Relaxed structures from a DFT study of W(NtBu)2(NMe2)2 adsorbed on Si(110), with one H on each top Si atom

They can include metastable forms and reference structures, such as a clean host or a free molecule. Learned potentials proposed many of the starting structures, and made any amorphous part.

A slab (C12H62N4Si80W), relaxed in r2SCAN+rVV10 with the first 32 atoms held:
159
Lattice="13.3149 0 0 -4.4383 12.5534 0 0 0 34" pbc="T T F"
H 2.933 2.634 5
H 9.59 2.634 5
H -0.713 2.858 5
H 5.944 2.858 5
H -1.506 5.772 5
H 5.152 5.772 5
H 1.506 5.997 5
H 8.163 5.997 5
H 0.713 8.911 5
H 7.371 8.911 5
H -2.933 9.135 5
H 3.725 9.135 5
H -3.725 12.049 5
H 2.933 12.049 5
H -0.713 12.273 5
H 5.944 12.273 5
Si 0 0 6.214
Si 6.657 0 6.214
Si 0 2.354 6.214
Si 6.657 2.354 6.214
Si 2.219 3.138 6.214
Si 8.877 3.138 6.214
Si 2.219 5.492 6.214
Si 8.877 5.492 6.214
Si -2.219 6.277 6.214
Si 4.438 6.277 6.214
Si -2.219 8.63 6.214
Si 4.438 8.63 6.214
Si 0 9.415 6.214
Si 6.657 9.415 6.214
Si 0 11.769 6.214
Si 6.657 11.769 6.214
Si 3.329 0 8.129
Si 9.984 0.001 8.126
Si 3.329 2.354 8.13
Si 9.987 2.354 8.129
Si -1.11 3.139 8.129
Si 5.548 3.138 8.13
Si -1.109 5.492 8.128
Si 5.548 5.492 8.129
Si 1.11 6.277 8.13
Si 7.766 6.276 8.129
Si 1.11 8.63 8.129
Si 7.767 8.629 8.126
Si -3.329 9.415 8.126
Si 3.328 9.415 8.128
Si -3.327 11.768 8.124
Si 3.328 11.768 8.129
Si -0.002 0.003 10.037
Si -0.001 2.356 10.049
Si 6.659 2.352 10.049
Si 2.219 3.139 10.049
Si 8.878 3.14 10.049
Si 8.877 5.493 10.048
Si -2.218 6.274 10.048
Si 4.437 6.276 10.049
Si -2.215 8.627 10.04
Si 4.436 8.63 10.048
Si 0.003 9.414 10.05
Si 6.654 9.416 10.042
Si 0.001 11.768 10.048
Si 6.656 11.769 10.041
Si 2.219 12.552 10.049
Si 2.218 5.493 10.051
Si 9.984 9.416 11.949
Si -3.33 11.768 11.948
Si 3.328 0 11.967
Si 9.983 0.001 11.959
Si 3.33 2.353 11.968
Si 9.988 2.355 11.969
Si -1.106 3.136 11.976
Si 5.549 3.138 11.969
Si -1.112 5.493 11.973
Si 5.549 5.492 11.968
Si 1.108 6.277 11.973
Si 7.767 6.279 11.967
Si 1.109 8.631 11.975
Si 7.765 8.633 11.959
Si 3.333 9.411 11.974
Si 3.328 11.766 11.969
Si 6.65 0.003 13.881
Si 0.016 2.338 13.885
Si 6.666 2.347 13.88
Si 2.218 3.14 13.882
Si 8.871 3.144 13.88
Si 2.228 5.485 13.882
Si 8.879 5.489 13.882
Si 4.436 6.278 13.883
Si 11.082 6.292 13.881
Si -2.229 8.638 13.869
Si 4.456 8.622 13.886
Si -0.018 9.423 13.882
Si 6.661 9.426 13.874
Si 0.002 11.767 13.882
Si 6.661 11.769 13.866
Si 8.871 12.546 13.859
H -3.725 11.995 15.045
H 2.938 2.637 15.093
H 9.585 2.642 15.095
H -0.701 2.842 15.097
H 5.953 2.851 15.094
H -1.511 5.79 15.091
H 5.148 5.764 15.092
H 1.518 5.988 15.098
H 8.156 5.991 15.092
H 0.69 8.915 15.098
H 7.409 8.934 15.072
H 3.731 9.129 15.09
H -2.971 9.166 15.055
H 2.924 12.05 15.095
H -0.711 12.273 15.096
H 5.947 12.29 15.072
H 10.152 7.252 16.612
H 5.987 10.395 16.744
H 6.216 7.839 16.758
H 12.398 0.03 16.857
H 1.67 0.146 16.884
H -1.482 8.934 16.895
H 4.586 7.687 17.441
H 4.341 10.211 17.382
H 12.373 1.696 17.472
H 1.585 1.79 17.543
C 9.877 7.354 17.672
C 5.643 7.815 17.687
C 5.394 10.312 17.657
C 12.407 0.642 17.761
C 1.603 0.728 17.804
H 8.819 7.119 17.777
C -1.777 9.071 17.945
N 10.148 8.7 18.138
H 10.461 6.609 18.231
H -1.619 10.116 18.212
H 5.521 11.233 18.227
H 11.51 0.408 18.335
H 5.972 6.952 18.27
H 2.497 0.532 18.4
C 5.861 9.11 18.481
C 0.343 0.343 18.59
H -1.109 8.448 18.555
N 7.259 9.226 18.788
N -4.032 11.496 18.904
W 8.888 9.794 19.177
H 4.002 8.967 19.597
H 0.251 2.208 19.699
C 5.074 9.049 19.796
C 0.296 1.136 19.902
H 5.385 8.187 20.387
H 5.253 9.952 20.382
H 1.187 0.935 20.5
H 12.732 0.85 20.484
N 9.136 9.498 21.1
H 7.897 7.803 21.15
H -2.932 11.15 21.427
C 8.506 8.407 21.821
C -3.377 10.326 21.98
H 9.26 7.756 22.284
H -2.572 9.741 22.444
H 7.861 8.791 22.624
H 9.323 10.739 22.792

A slab (C12H62N4Si80W), relaxed in r2SCAN+rVV10 with the first 32 atoms held:
159
Lattice="13.3149 0 0 -4.4383 12.5534 0 0 0 34" pbc="T T F"
H 2.933 2.634 5
H 9.59 2.634 5
H -0.713 2.858 5
H 5.944 2.858 5
H -1.506 5.772 5
H 5.152 5.772 5
H 1.506 5.997 5
H 8.163 5.997 5
H 0.713 8.911 5
H 7.371 8.911 5
H -2.933 9.135 5
H 3.725 9.135 5
H -3.725 12.049 5
H 2.933 12.049 5
H -0.713 12.273 5
H 5.944 12.273 5
Si 0 0 6.214
Si 6.657 0 6.214
Si 0 2.354 6.214
Si 6.657 2.354 6.214
Si 2.219 3.138 6.214
Si 8.877 3.138 6.214
Si 2.219 5.492 6.214
Si 8.877 5.492 6.214
Si -2.219 6.277 6.214
Si 4.438 6.277 6.214
Si -2.219 8.63 6.214
Si 4.438 8.63 6.214
Si 0 9.415 6.214
Si 6.657 9.415 6.214
Si 0 11.769 6.214
Si 6.657 11.769 6.214
Si 3.327 0.001 8.123
Si 9.984 0 8.126
Si 3.329 2.354 8.129
Si 9.986 2.353 8.129
Si -1.111 3.139 8.128
Si 5.547 3.138 8.13
Si -1.109 5.492 8.129
Si 5.548 5.492 8.129
Si 1.109 6.277 8.126
Si 7.767 6.276 8.129
Si 1.11 8.63 8.129
Si 7.767 8.629 8.129
Si -3.329 9.414 8.129
Si 3.328 9.415 8.129
Si -3.328 11.767 8.125
Si 3.329 11.768 8.129
Si 6.658 -0.001 10.048
Si 13.312 0 10.04
Si -0.001 2.354 10.046
Si 2.217 3.139 10.047
Si 8.875 3.137 10.049
Si 2.22 5.492 10.043
Si 8.878 5.491 10.048
Si -2.219 6.276 10.049
Si 4.439 6.276 10.049
Si -2.219 8.629 10.049
Si 4.438 8.63 10.05
Si 0 9.415 10.049
Si 6.657 9.414 10.048
Si 0.001 11.769 10.037
Si 6.656 11.767 10.043
Si 6.656 2.353 10.05
Si 3.325 0.003 11.948
Si 3.323 2.357 11.97
Si 9.986 2.351 11.968
Si 5.545 3.137 11.971
Si 12.204 3.136 11.967
Si -1.108 5.49 11.969
Si 5.551 5.49 11.969
Si 1.111 6.274 11.961
Si 7.769 6.275 11.969
Si 1.11 8.628 11.97
Si 7.768 8.628 11.968
Si -3.329 9.415 11.968
Si 3.328 9.415 11.971
Si -3.331 11.769 11.956
Si 3.328 11.769 11.971
Si 5.549 12.551 11.962
Si 6.644 0.006 13.88
Si 13.309 0.004 13.866
Si 0.001 2.346 13.88
Si 6.662 2.349 13.884
Si 2.206 3.141 13.888
Si 8.869 3.14 13.88
Si 2.229 5.489 13.872
Si 8.886 5.484 13.879
Si 4.434 6.279 13.879
Si 11.091 6.282 13.881
Si -2.215 8.628 13.883
Si 4.448 8.624 13.88
Si -0.011 9.423 13.878
Si 6.653 9.417 13.88
Si 0 11.766 13.852
Si 6.665 11.759 13.871
H -0.738 12.282 15.039
H 2.921 2.622 15.095
H 9.583 2.636 15.094
H -0.726 2.847 15.084
H 5.948 2.854 15.098
H -1.509 5.777 15.095
H 5.142 5.773 15.096
H 1.515 6.027 15.07
H 8.173 5.989 15.093
H 0.704 8.933 15.097
H 7.367 8.918 15.095
H -2.927 9.134 15.097
H 3.736 9.126 15.096
H -3.71 12.044 15.061
H 2.91 12.048 15.097
H 5.936 12.264 15.071
H 0.354 4.55 16.568
H 11.296 1.526 16.688
H -2.222 11.937 16.818
H 4.178 1.082 16.905
H 2.741 4.379 16.863
H 8.266 11.96 16.968
H 9.873 0.699 17.348
H -1.093 10.661 17.315
H 0.821 12.323 17.411
C 10.764 1.276 17.608
C 0.213 4.384 17.645
H 6.822 11.128 17.581
C -1.774 11.436 17.678
C 4.563 0.534 17.767
H -0.74 3.88 17.794
C 2.591 4.206 17.939
C 7.686 11.734 17.865
H 10.45 2.206 18.087
H 0.167 5.374 18.122
N 1.3 3.59 18.185
H -2.573 10.962 18.249
H 3.397 3.566 18.296
H 5.109 1.234 18.403
H 2.668 5.18 18.441
C 11.677 0.477 18.546
H 8.315 11.152 18.54
C -1.031 12.451 18.551
N 12.811 1.295 18.869
N 2.513 0.944 18.959
W 1.091 1.953 19.252
H 0.204 10.953 19.524
H 5.615 12.077 19.632
C 10.926 0.147 19.842
C -0.485 11.754 19.803
H 10.589 1.063 20.331
H -1.304 11.326 20.383
H 0.05 12.466 20.434
H 7.144 12.164 20.53
N 1.1 2.349 21.174
H -0.942 2.834 21.22
H 3.116 1.885 21.505
C -0.087 2.778 21.891
C 2.247 2.241 22.054
H 0.064 3.768 22.342
H 2.491 3.213 22.504
H -0.327 2.077 22.702
H 2.041 1.541 22.877

A slab (C12H62N4Si80W), relaxed in r2SCAN+rVV10 with the first 32 atoms held:
159
Lattice="13.3149 0 0 -4.4383 12.5534 0 0 0 34" pbc="T T F"
H 2.933 2.634 5
H 9.59 2.634 5
H -0.713 2.858 5
H 5.944 2.858 5
H -1.506 5.772 5
H 5.152 5.772 5
H 1.506 5.997 5
H 8.163 5.997 5
H 0.713 8.911 5
H 7.371 8.911 5
H -2.933 9.135 5
H 3.725 9.135 5
H -3.725 12.049 5
H 2.933 12.049 5
H -0.713 12.273 5
H 5.944 12.273 5
Si 0 0 6.214
Si 6.657 0 6.214
Si 0 2.354 6.214
Si 6.657 2.354 6.214
Si 2.219 3.138 6.214
Si 8.877 3.138 6.214
Si 2.219 5.492 6.214
Si 8.877 5.492 6.214
Si -2.219 6.277 6.214
Si 4.438 6.277 6.214
Si -2.219 8.63 6.214
Si 4.438 8.63 6.214
Si 0 9.415 6.214
Si 6.657 9.415 6.214
Si 0 11.769 6.214
Si 6.657 11.769 6.214
Si 3.328 0 8.129
Si 9.986 0 8.13
Si 3.329 2.353 8.129
Si 9.986 2.353 8.13
Si -1.11 3.137 8.13
Si 5.547 3.138 8.128
Si -1.109 5.491 8.126
Si 5.55 5.491 8.123
Si 1.108 6.277 8.126
Si 7.767 6.277 8.128
Si 1.11 8.63 8.127
Si 7.767 8.63 8.129
Si -3.33 9.415 8.128
Si 3.328 9.416 8.127
Si -3.329 11.768 8.129
Si 3.329 11.769 8.127
Si 6.656 0 10.043
Si 0 2.351 10.049
Si 6.656 2.353 10.047
Si 8.875 3.139 10.049
Si 2.22 5.489 10.04
Si 8.877 5.493 10.047
Si -2.22 6.277 10.042
Si 4.437 6.278 10.035
Si -2.222 8.63 10.048
Si 4.439 8.631 10.045
Si -0.003 9.416 10.044
Si -0.002 11.77 10.05
Si 6.659 11.768 10.049
Si 2.219 3.135 10.05
Si 6.658 9.415 10.05
Si -4.436 12.551 10.051
Si 5.547 5.495 11.949
Si 9.986 -0.001 11.969
Si 3.326 2.353 11.975
Si 9.986 2.353 11.969
Si -1.11 3.138 11.968
Si 5.543 3.142 11.964
Si -1.11 5.491 11.957
Si 1.109 6.276 11.955
Si 7.766 6.278 11.966
Si 1.108 8.629 11.959
Si 7.764 8.632 11.975
Si -3.328 9.411 11.973
Si 3.326 9.414 11.964
Si -3.327 11.766 11.974
Si 3.329 11.768 11.96
Si -1.106 12.55 11.977
Si 6.655 0.011 13.867
Si 13.305 0.006 13.882
Si 0.004 2.351 13.882
Si 6.66 2.354 13.873
Si 2.209 3.149 13.886
Si 8.867 3.144 13.878
Si 2.228 5.493 13.864
Si 8.884 5.487 13.876
Si 4.435 6.278 13.858
Si 11.092 6.273 13.87
Si -2.209 8.618 13.883
Si 4.436 8.623 13.878
Si 0 9.405 13.878
Si 6.643 9.419 13.888
Si 0.016 11.752 13.888
Si 6.661 11.763 13.882
H 5.167 5.749 15.045
H 9.575 2.639 15.095
H 2.923 2.652 15.103
H -0.711 2.855 15.095
H 5.948 2.852 15.091
H -1.501 5.745 15.066
H 1.515 6.026 15.063
H 8.176 5.995 15.093
H 0.725 8.876 15.074
H 7.353 8.913 15.103
H -2.925 9.123 15.094
H 3.703 9.12 15.084
H -3.737 12.056 15.097
H 2.955 12.075 15.071
H -0.697 12.258 15.102
H 5.947 12.27 15.095
H 1.327 10.858 16.498
H -0.994 7.835 16.712
H 4.949 7.743 16.803
H 0.526 5.814 16.991
H 3.236 5.828 16.979
H 3.717 10.815 17.009
H 6.248 6.623 17.261
H -2.364 6.906 17.35
H 4.554 4.724 17.42
H -0.84 4.875 17.625
C 5.486 7.306 17.647
C -1.522 7.547 17.624
C 1.095 10.771 17.569
H 0.168 10.211 17.676
C 3.817 5.43 17.813
C -0.024 5.551 17.896
H 0.94 11.79 17.951
H -1.91 8.45 18.098
C 3.442 10.794 18.073
H 5.982 8.113 18.19
N 2.176 10.109 18.268
H 3.382 11.834 18.423
H 3.136 4.895 18.476
H 0.657 5.027 18.569
C 4.503 6.571 18.569
C -0.565 6.813 18.572
H 4.24 10.294 18.621
N 0.507 7.709 18.898
N 3.527 7.517 19.029
W 2.055 8.452 19.316
H 6.011 5.293 19.466
H 11.181 5.762 19.649
C 5.254 6.014 19.784
C -1.301 6.436 19.863
H 5.751 6.82 20.325
H -1.692 7.33 20.352
H 4.559 5.517 20.463
H -0.616 5.939 20.553
N 2.03 8.849 21.238
H 0.023 9.464 21.159
H 3.99 8.26 21.679
C 0.826 9.336 21.884
C 3.112 8.659 22.183
H 1.006 10.305 22.369
H 0.482 8.634 22.657
H 3.384 9.608 22.665
H 2.816 7.96 22.978

A slab (C12H62N4Si80W), relaxed in r2SCAN+rVV10 with the first 32 atoms held:
159
Lattice="13.3149 0 0 -4.4383 12.5534 0 0 0 34" pbc="T T F"
H 2.933 2.634 5
H 9.59 2.634 5
H -0.713 2.858 5
H 5.944 2.858 5
H -1.506 5.772 5
H 5.152 5.772 5
H 1.506 5.997 5
H 8.163 5.997 5
H 0.713 8.911 5
H 7.371 8.911 5
H -2.933 9.135 5
H 3.725 9.135 5
H -3.725 12.049 5
H 2.933 12.049 5
H -0.713 12.273 5
H 5.944 12.273 5
Si 0 0 6.214
Si 6.657 0 6.214
Si 0 2.354 6.214
Si 6.657 2.354 6.214
Si 2.219 3.138 6.214
Si 8.877 3.138 6.214
Si 2.219 5.492 6.214
Si 8.877 5.492 6.214
Si -2.219 6.277 6.214
Si 4.438 6.277 6.214
Si -2.219 8.63 6.214
Si 4.438 8.63 6.214
Si 0 9.415 6.214
Si 6.657 9.415 6.214
Si 0 11.769 6.214
Si 6.657 11.769 6.214
Si 3.328 0 8.127
Si 9.986 0 8.129
Si 3.329 2.353 8.125
Si 9.987 2.354 8.129
Si -1.111 3.139 8.129
Si 5.547 3.139 8.126
Si -1.11 5.492 8.13
Si 5.548 5.492 8.129
Si 1.109 6.277 8.129
Si 7.767 6.277 8.129
Si 1.11 8.629 8.128
Si 7.766 8.63 8.13
Si -3.33 9.414 8.129
Si 3.328 9.414 8.129
Si -3.329 11.768 8.129
Si 3.331 11.767 8.124
Si 0 0 10.049
Si -0.003 2.354 10.049
Si 6.662 2.352 10.04
Si 2.215 3.14 10.038
Si 8.879 3.139 10.049
Si 2.217 5.494 10.05
Si 8.877 5.492 10.05
Si 4.438 6.275 10.049
Si -2.22 8.629 10.049
Si 4.437 8.628 10.049
Si 0 9.412 10.048
Si 6.655 9.416 10.049
Si 0.002 11.765 10.041
Si 6.658 11.77 10.049
Si 2.22 12.552 10.039
Si -2.218 6.275 10.051
Si 3.331 2.351 11.945
Si 9.987 0.002 11.969
Si 9.982 2.357 11.975
Si -1.109 3.136 11.975
Si 5.549 3.135 11.955
Si -1.109 5.49 11.974
Si 5.548 5.489 11.969
Si 1.11 6.276 11.975
Si 7.766 6.277 11.969
Si 1.104 8.632 11.974
Si 7.764 8.631 11.97
Si 3.326 9.412 11.969
Si 9.984 9.415 11.968
Si -3.327 11.768 11.969
Si 3.332 11.765 11.954
Si -1.107 12.552 11.957
Si 13.312 0.001 13.884
Si 0.02 2.345 13.882
Si 6.653 2.341 13.869
Si 2.231 3.129 13.863
Si 8.857 3.147 13.886
Si 2.233 5.475 13.882
Si 8.878 5.491 13.883
Si 4.435 6.278 13.884
Si 11.085 6.283 13.882
Si -2.219 8.628 13.882
Si 4.442 8.624 13.881
Si -0.016 9.428 13.885
Si 6.647 9.421 13.881
Si 0.01 11.775 13.872
Si 6.664 11.766 13.882
Si 2.22 12.551 13.861
H 2.981 2.599 15.042
H 9.579 2.642 15.093
H 5.9 2.829 15.063
H -0.688 2.857 15.096
H -1.518 5.781 15.098
H 5.15 5.773 15.098
H 1.516 5.971 15.098
H 8.165 6.001 15.095
H 0.702 8.912 15.089
H 7.36 8.916 15.095
H -2.941 9.13 15.092
H 3.727 9.126 15.096
H -3.727 12.047 15.097
H 2.949 12.035 15.059
H -0.697 12.321 15.071
H 5.951 12.272 15.096
H 7.294 1.354 16.707
H 1.393 2.098 16.744
H 1.214 11.346 16.748
H 2.705 4.095 16.837
H -1.325 10.916 16.757
H 6.829 3.875 16.865
H 8.912 1.654 17.373
H 1.448 9.716 17.408
H -1.054 9.31 17.46
C 7.872 1.439 17.63
H 8.433 4.134 17.574
C -1.203 10.368 17.693
C 1.277 10.763 17.669
C 1.674 1.857 17.779
C 7.39 3.896 17.8
H 1.701 0.773 17.884
C 3.002 3.863 17.87
H 4.006 4.252 18.034
H 7.829 0.478 18.145
N 2.966 2.431 18.102
H 2.131 11.126 18.241
H -2.123 10.471 18.273
H 0.881 2.252 18.431
H 6.981 4.689 18.429
C 7.288 2.542 18.515
H 2.307 4.395 18.535
C -0.009 10.919 18.483
N 5.906 2.272 18.799
N -0.25 12.305 18.774
W 4.356 1.479 19.118
H 0.315 9.098 19.623
H 9.115 2.798 19.66
C 8.057 2.599 19.841
C 0.125 10.158 19.809
H 7.963 1.649 20.371
H -0.791 10.249 20.395
H 0.951 10.566 20.395
H 7.66 3.39 20.479
N 4.057 1.674 21.046
H -1.598 12.527 21.219
H 5.238 3.395 21.255
C 3.256 0.762 21.842
C 4.632 2.727 21.863
H 2.427 1.293 22.33
H 3.845 3.318 22.351
H 3.863 0.299 22.633
H 5.265 2.304 22.655

The free adsorbate (C12H30N4W), relaxed in r2SCAN+rVV10:
47
C12H30N4W
W -0.54 0.361 0.292
C -0.706 -3.635 0.735
C -0.493 -2.718 -0.475
C -1.507 -3.062 -1.572
C 0.931 -2.888 -1.011
N -0.714 -1.362 -0.061
H -1.721 -3.526 1.12
H -0.005 -3.377 1.531
H -0.55 -4.68 0.457
H -1.378 -2.396 -2.427
H -1.376 -4.093 -1.908
H -2.525 -2.947 -1.197
H 1.656 -2.637 -0.235
H 1.095 -2.225 -1.861
H 1.103 -3.918 -1.331
C 2.852 0.372 -1.481
C 2.329 1.453 -0.532
C 3.232 1.542 0.704
C 2.298 2.807 -1.252
N 0.995 1.14 -0.104
H 2.886 -0.592 -0.974
H 2.194 0.281 -2.347
H 3.858 0.62 -1.83
H 2.868 2.313 1.385
H 3.236 0.588 1.235
H 4.256 1.788 0.415
H 1.648 2.754 -2.127
H 3.301 3.091 -1.58
H 1.917 3.582 -0.585
C -1.825 2.673 -1.179
N -1.927 1.294 -0.739
C -3.18 0.691 -1.153
H -2.622 3.288 -0.739
H -0.865 3.096 -0.893
H -1.924 2.74 -2.272
H -4.037 1.217 -0.709
H -3.221 -0.353 -0.85
H -3.294 0.742 -2.245
C -1.559 -0.35 3.056
N -0.799 0.566 2.228
C -0.259 1.666 3.004
H -1.92 -1.19 2.466
H -2.423 0.152 3.512
H -0.937 -0.741 3.874
H 0.333 2.326 2.373
H 0.383 1.292 3.815
H -1.062 2.256 3.466
